Relaxed structures from a DFT study of these cases:
- Sn on In's site near the interface of amorphous Al2O3 on amorphous In3GaZn2O8
- Sn on In's site with added H near the interface of amorphous Al2O3 on amorphous In3GaZn2O8

They can include metastable forms and reference structures, such as a clean host or a free molecule. Learned potentials proposed many of the starting structures, and made any amorphous part.

A periodic cell (Al52Ga10HIn29O158SnZn20, charge +2), relaxed in HSE06:
271
Lattice="11 0 0 0 11 0 0 0 26.1985" pbc="T T T"
O 0.305 10.055 0.209
O 7.509 9.464 0.255
In 8.246 3.52 0.383
O 5.532 7.166 0.614
In 2.565 3.762 0.652
Zn 6.889 0.213 0.828
Zn 3.569 0.358 0.758
O 9.207 5.184 1.03
Ga 5.727 5.287 1.051
In 3.462 7.462 1.076
In 9.353 9.093 1.079
O 5.976 3.197 1.166
O 1.304 7.707 1.151
O 3.854 5.222 1.419
In 0.068 6.019 1.394
Zn 0.043 2.447 1.604
O 9.175 2.277 1.731
O 3.243 9.687 1.725
O 3.291 2.044 1.934
Zn 1.308 9.706 1.944
O 1.028 4.002 2.283
O 9.39 7.518 2.437
O 5.82 0.129 2.48
O 0.846 0.803 2.55
O 8.808 10.52 2.574
Zn 8.427 5.745 2.712
In 5.333 2.149 2.808
O 6.485 5.664 2.796
O 3.919 7.285 3.134
Ga 10.293 0.132 3.447
Zn 4.128 5.208 3.411
Ga 2.321 1.527 3.467
Zn 8.836 2.747 3.546
In 4.279 9.491 3.517
O 0.508 6.519 3.615
O 0.193 9.465 3.631
O 7.131 1.979 3.993
O 9.393 4.529 4.039
Ga 10.159 7.765 4.128
O 4.694 3.536 4.236
Zn 2.265 7.12 4.173
O 6.103 8.935 4.246
In 7.24 10.701 4.173
O 3.483 0.346 4.321
In 0.608 4.457 4.313
O 10.023 1.501 4.597
In 6.41 6.914 4.615
O 2.644 5.317 4.836
O 1.746 2.58 4.872
O 8.516 7.171 5.068
O 2.876 8.716 5.126
Zn 1.134 9.541 5.353
O 8.782 10.198 5.632
In 6.308 2.898 5.668
O 6.809 5.027 5.759
O 10.83 8.142 5.93
O 6.277 0.473 5.997
Zn 4.292 0.479 6.08
In 3.149 3.826 6.079
In 8.93 5.044 6.064
O 0.062 4.867 6.297
O 5.242 7.032 6.402
In 9.178 1.095 6.464
Zn 1.223 1.583 6.535
O 4.504 2.374 6.631
O 8.149 2.992 6.758
In 3.783 8.268 6.938
In 8.855 8.451 6.872
O 1.34 10.638 6.887
Zn 0.361 6.593 7.039
Zn 5.859 5.505 7.417
O 10.677 1.871 7.573
O 2.139 2.916 7.705
O 9.356 6.482 7.687
O 4.334 10.137 7.687
O 1.872 7.764 7.899
In 6.457 10.833 7.996
O 4.222 4.767 8.227
O 7.309 8.896 8.195
Ga 0.993 9.49 8.239
O 8.378 0.622 8.367
In 3.998 2.625 8.718
O 5.975 1.81 8.836
In 7.817 2.812 8.864
O 10.248 9.195 8.855
O 6.865 4.874 9.046
In 0.422 3.036 9.07
Zn 8.679 5.624 9.279
O 9.511 3.864 9.684
O 3.261 1.059 9.923
Zn 2.096 7.487 9.869
O 1.883 9.603 9.873
In 4 10.106 9.887
O 4.778 8.017 9.996
In 9.352 0.1 10.089
In 4.945 5.176 10.173
In 6.798 8.497 10.182
O 6.076 10.49 10.248
O 10.901 1.367 10.419
O 1.851 3.731 10.399
Ga 10.097 8.057 10.373
O 8.428 7.188 10.52
O 0.403 6.841 10.627
Zn 1.548 0.454 10.667
O 8.035 1.67 10.845
O 4.656 3.197 10.757
Zn 6.025 1.545 10.856
O 3.109 6.399 11.092
O 9.764 9.516 11.528
Ga 3.017 2.753 11.571
In 9.36 2.889 11.807
O 5.805 6.056 11.837
In 1.428 5.278 11.857
Sn 4.481 7.562 12.102
O 3.722 9.564 12.066
Zn 7.795 6.272 12.235
O 2.139 1.3 12.336
O 10.91 3.959 12.472
O 6.246 8.604 12.488
O 8.056 4.409 12.633
O 5.392 1.263 12.687
O 2.964 4.107 12.821
Zn 5.482 10.385 12.799
H 5.624 4.167 13.095
Ga 9.895 8.95 13.306
O 10.051 1.421 13.369
O 8.639 7.569 13.504
Ga 0.882 1.429 13.639
O 0.608 8.34 13.698
In 2.433 9.429 13.666
O 3.576 7.555 13.881
O 5.668 3.891 14.027
O 0.954 5.643 14.02
Ga 5.97 1.985 14.214
Al 0.024 4.191 14.195
Al 7.788 4.175 14.341
Zn 3.667 4.431 14.468
In 7.096 8.494 14.546
O 7.708 2.42 14.615
O 1.333 10.92 14.587
O 6.32 10.419 14.659
O 0.999 2.861 14.782
O 9.409 9.906 14.828
Al 0.735 7.068 14.938
O 9.501 4.516 15.049
In 9.193 1.049 15.259
O 7.301 5.62 15.348
O 3.07 9.335 15.683
Al 3.679 7.609 15.811
O 5.261 1.575 15.905
O 4.069 5.754 15.875
O 10.22 7.242 15.856
O 5.648 7.652 15.897
Al 8.964 5.995 16.001
O 1.96 6.879 16.152
Al 6.147 0.041 16.295
O 3.036 3.538 16.291
Al 9.768 8.942 16.314
Al 1.851 10.494 16.288
Al 5.784 5.829 16.377
Al 1.235 2.626 16.568
O 8.085 8.393 16.591
O 10.402 2.063 16.708
Al 2.35 5.201 16.721
O 7.829 0.371 16.786
O 2.093 1.124 16.871
O 0.29 9.704 16.929
Al 4.541 2.841 16.981
O 0.654 4.329 17.018
O 5.757 4.144 17.16
Al 9.784 3.572 17.425
O 5.496 9.812 17.364
O 8.888 5.145 17.541
Al 6.542 8.247 17.48
O 8.049 2.867 17.838
O 3.867 7.726 17.844
O 6.609 6.384 17.942
Al 7.261 4.434 18.112
O 2.598 10.226 18.179
Al 4.097 9.378 18.343
Al 7.909 1.209 18.351
O 4.206 2.015 18.462
O 2.535 5.312 18.457
Al 2.535 1.107 18.719
O 1.425 2.579 18.748
Al 0.832 9.61 18.671
Al 2.719 6.968 18.961
Al 1.101 4.378 19.114
O 6.454 0.596 19.152
O 10.209 3.494 19.197
O 1.325 7.992 19.152
O 6.801 8.531 19.23
O 9.334 0.87 19.347
O 10.151 9.095 19.265
O 0.813 0.215 19.529
Al 10.887 1.843 19.523
O 0.024 5.755 19.451
Al 7.191 6.8 19.692
O 7.477 4.753 19.86
Al 10.651 7.441 19.909
Al 5.066 1.542 19.98
Al 9.416 5.05 19.963
O 8.906 6.816 20.014
O 4.512 9.365 20.129
Al 6.356 9.988 20.292
Al 9.458 10.346 20.259
O 3.341 0.876 20.394
O 3.421 6.783 20.557
O 1.829 4.311 20.897
O 5.912 6.399 20.872
O 5.888 2.847 20.971
O 7.95 10.214 21.058
O 0.447 1.906 21.248
Al 6.101 4.648 21.337
Al 4.807 7.773 21.306
O 5.553 0.377 21.384
Al 0.94 0.193 21.459
O 2.054 9.827 21.541
Al 3.773 10.48 21.485
O 9.803 4.648 21.639
O 0.123 7.44 21.62
Al 2.919 5.505 21.654
O 10.395 10.413 21.722
O 6.142 8.809 21.951
Al 1.348 3.102 22.09
O 4.333 4.581 22.226
Al 6.478 1.695 22.31
Al 1.665 8.162 22.391
Al 0.074 5.769 22.529
O 3.594 8.286 22.578
O 8.135 2.299 22.7
Al 7.524 9.591 22.653
O 7.146 4.857 22.84
O 1.853 6.312 22.8
O 2.729 2.418 23.014
Al 8.785 4.098 22.983
O 0.606 4.053 23.326
O 3.951 10.924 23.29
O 0.979 0.418 23.418
Al 10.415 10.005 23.421
Al 4.111 3.396 23.527
O 8.941 8.909 23.467
O 7 0.092 23.568
O 5.549 2.377 23.7
O 9.786 5.899 23.77
Al 2.61 0.855 23.871
O 0.698 8.806 23.861
O 4.967 6.452 24.084
Al 6.506 5.763 24.242
Al 4.094 7.914 24.209
Al 8.494 1.491 24.262
Al 5.378 10.813 24.347
Al 9.203 7.388 24.415
O 9.796 0.321 24.556
O 9.31 3.366 24.606
O 7.508 7.119 24.837
O 5.334 9.107 24.81
Al 0.047 3.827 24.956
O 3.979 3.38 25.311
O 2.765 8.042 25.345
Al 0.488 0.592 25.354
O 2.303 0.603 25.543
Al 5.658 2.581 25.606
O 6.557 4.616 25.595
Al 0.964 8.405 25.623
O 7.427 1.788 25.663
O 5.162 0.756 25.845
O 10.208 7.766 25.811
Al 6.493 8.209 25.809
O 0.414 2.311 25.854
O 0.987 4.918 25.977
